Relaxed surfaces of RuSbTe (P21/c)

Miller indices refer to the conventional cell with roughly a = 6.6 Å, b = 6.6 Å, c = 6.7 Å, beta = 114.5°. A slab's termination, or an adsorbate's site, needn't be the most stable one. Unless it was free, the lattice is the bulk crystal's, which may come from another functional.

A (100) slab (8 Ru, 8 Sb and 8 Te atoms), relaxed in RPBE:
24
Lattice="6.6549 0 0 0 6.8294 0 0 0 24.8322" pbc="T T F"
Te 5.772 3.284 7.255
Te 4.21 6.698 7.255
Ru 6.575 0.861 8.053
Ru 3.408 4.276 8.053
Sb 2.34 1.875 8.379
Sb 0.988 5.29 8.379
Sb 5.664 1.594 10.31
Sb 4.319 5.009 10.31
Ru 3.303 2.629 10.747
Ru 0.024 6.044 10.747
Te 2.462 0.145 11.488
Te 0.865 3.559 11.488
Te 4.193 2.643 13.344
Te 5.79 6.057 13.344
Ru 3.352 0.158 14.085
Ru 6.631 3.573 14.085
Sb 0.991 1.193 14.522
Sb 2.336 4.608 14.522
Sb 4.315 0.912 16.453
Sb 5.667 4.327 16.453
Ru 0.08 1.926 16.779
Ru 3.247 5.34 16.779
Te 2.445 2.918 17.577
Te 0.882 6.333 17.577

A (100) slab with H added as an adsorbate (1 H, 8 Ru, 8 Sb and 8 Te atoms), relaxed in RPBE with the first 16 atoms held:
25
Lattice="6.6549 0 0 0 6.8294 0 0 0 24.8322" pbc="T T F"
Te 5.772 3.284 6.005
Te 4.21 6.698 6.005
Ru 6.575 0.861 6.803
Ru 3.408 4.276 6.803
Sb 2.34 1.875 7.129
Sb 0.988 5.29 7.129
Sb 5.664 1.594 9.06
Sb 4.319 5.009 9.06
Ru 3.303 2.629 9.497
Ru 0.024 6.044 9.497
Te 2.462 0.145 10.238
Te 0.865 3.559 10.238
Te 4.193 2.643 12.094
Te 5.79 6.057 12.094
Ru 3.352 0.158 12.835
Ru 6.631 3.573 12.835
Sb 1.002 1.202 13.273
Sb 2.333 4.606 13.271
Sb 5.677 4.412 15.211
Sb 4.305 0.975 15.27
Ru 0.088 2.016 15.506
Ru 3.275 5.46 15.556
Te 2.41 2.981 16.33
Te 0.901 6.427 16.313
H 3.713 5.467 17.122

A (100) slab with H added as an adsorbate (1 H, 8 Ru, 8 Sb and 8 Te atoms, net moment 1 μB), relaxed in RPBE with the first 16 atoms held:
25
Lattice="6.6549 0 0 0 6.8294 0 0 0 24.8322" pbc="T T F"
Te 5.772 3.284 6.005
Te 4.21 6.698 6.005
Ru 6.575 0.861 6.803
Ru 3.408 4.276 6.803
Sb 2.34 1.875 7.129
Sb 0.988 5.29 7.129
Sb 5.664 1.594 9.06
Sb 4.319 5.009 9.06
Ru 3.303 2.629 9.497
Ru 0.024 6.044 9.497
Te 2.462 0.145 10.238
Te 0.865 3.559 10.238
Te 4.193 2.643 12.094
Te 5.79 6.057 12.094
Ru 3.352 0.158 12.835
Ru 6.631 3.573 12.835
Sb 2.286 4.654 13.196
Sb 1.002 1.196 13.296
H 3.865 3.996 14.573
Sb 4.357 0.852 15.239
Sb 5.859 4.304 15.326
Ru 3.342 5.204 15.503
Ru 0.134 1.851 15.582
Te 1.024 6.316 16.432
Te 2.476 2.82 16.467

A (100) slab with H added as an adsorbate (1 H, 8 Ru, 8 Sb and 8 Te atoms), relaxed in RPBE with the first 16 atoms held:
25
Lattice="6.6549 0 0 0 6.8294 0 0 0 24.8322" pbc="T T F"
Te 5.772 3.284 6.005
Te 4.21 6.698 6.005
Ru 6.575 0.861 6.803
Ru 3.408 4.276 6.803
Sb 2.34 1.875 7.129
Sb 0.988 5.29 7.129
Sb 5.664 1.594 9.06
Sb 4.319 5.009 9.06
Ru 3.303 2.629 9.497
Ru 0.024 6.044 9.497
Te 2.462 0.145 10.238
Te 0.865 3.559 10.238
Te 4.193 2.643 12.094
Te 5.79 6.057 12.094
Ru 3.352 0.158 12.835
Ru 6.631 3.573 12.835
Sb 0.979 1.186 13.262
Sb 2.326 4.631 13.256
Sb 4.377 0.807 15.184
Sb 5.668 4.269 15.27
Ru 0.057 1.857 15.548
Ru 3.254 5.313 15.55
Te 2.422 2.861 16.209
Te 0.902 6.289 16.347
H 2.75 2.665 17.869

A (100) slab with H added as an adsorbate (1 H, 8 Ru, 8 Sb and 8 Te atoms, net moment 0.5 μB), relaxed in RPBE with the first 16 atoms held:
25
Lattice="6.6549 0 0 0 6.8294 0 0 0 24.8322" pbc="T T F"
Te 5.772 3.284 6.005
Te 4.21 6.698 6.005
Ru 6.575 0.861 6.803
Ru 3.408 4.276 6.803
Sb 2.34 1.875 7.129
Sb 0.988 5.29 7.129
Sb 5.664 1.594 9.06
Sb 4.319 5.009 9.06
Ru 3.303 2.629 9.497
Ru 0.024 6.044 9.497
Te 2.462 0.145 10.238
Te 0.865 3.559 10.238
Te 4.193 2.643 12.094
Te 5.79 6.057 12.094
Ru 3.352 0.158 12.835
Ru 6.631 3.573 12.835
Sb 1 1.208 13.287
Sb 2.331 4.601 13.291
Sb 4.465 0.709 15.144
Sb 5.624 4.284 15.204
Ru 0.057 1.906 15.548
Ru 3.214 5.284 15.568
Te 0.85 6.327 16.409
H 3.395 1.879 16.48
Te 2.141 3.14 16.673
